Relaxed structures from a DFT study of perovskite SrTiO3; (001) film at +0.5% biaxial strain

They can include metastable forms, forms that only their symmetry keeps from distorting, and reference structures, such as a clean host or a free molecule. Many lattices were held, and may come from another functional. Learned potentials proposed many of the starting structures, and made any amorphous part.

A crystal, started in the perovskite structure (SrTiO3), loosely relaxed in PBEsol while clamped as a (001) film:
{"group": "Cm", "cell": {"a": 7.824, "b": 7.74, "c": 5.533, "beta": 135.0}, "sites": [["O", "2a", 0.0438, 0.5, 0.5198], ["O", "2a", 0.4811, 0.5, 0.4817], ["O", "4b", 0.2625, 0.2403, 0.0021], ["O", "4b", 0.2634, 0.2281, 0.5034], ["Sr", "2a", 0.0098, 0, 0.013], ["Sr", "2a", 0.01, 0.5, 0.014], ["Ti", "4b", 0.0097, 0.2505, 0.517]]}

A crystal, started in the perovskite structure (SrTiO3), relaxed in PBEsol while clamped as a (001) film:
{"group": "Ima2", "cell": {"a": 7.74, "b": 5.533, "c": 5.533}, "sites": [["O", "4b", 0.25, 0.0328, 0.7571], ["O", "8c", 0.0166, 0.7494, 0.005], ["Sr", "4b", 0.25, 0.5001, 0.7408], ["Ti", "4a", 0, 0, 0.7374]]}

A crystal, started in the perovskite structure (SrTiO3), relaxed in r2SCAN+rVV10 while clamped as a (001) film:
{"group": "Ima2", "cell": {"a": 7.76, "b": 5.539, "c": 5.539}, "sites": [["O", "4b", 0.25, 0.0246, 0.7553], ["O", "8c", 0.0124, 0.7494, 0.0042], ["Sr", "4b", 0.25, 0.0001, 0.2427], ["Ti", "4a", 0, 0, 0.739]]}

A crystal, started in the perovskite structure (SrTiO3), relaxed in LDA while clamped as a (001) film:
{"group": "Ima2", "cell": {"a": 7.674, "b": 5.477, "c": 5.477}, "sites": [["O", "4b", 0.25, 0.036, 0.7537], ["O", "8c", 0.0183, 0.7499, 0.0021], ["Sr", "4b", 0.25, 0.5007, 0.7446], ["Ti", "4a", 0, 0, 0.7427]]}
